Relaxed structures: RbBaInP2

In RbBaInP2, every Rb atom was replaced by Na, K or Cs. Each began in the structure of RbBaInP2, and the atoms and the lattice relaxed within its symmetry.

CsBaInP2 (P-4m2), held on the lattice of RbBaInP2, relaxed in PBEsol (VASP):
{"group": "P-4m2", "cell": {"a": 5.024, "c": 7.731}, "sites": [["Ba", "1b", 0.5, 0.5, 0], ["Cs", "1d", 0, 0, 0.5], ["In", "1a", 0, 0, 0], ["P", "2g", 0, 0.5, 0.8038]]}
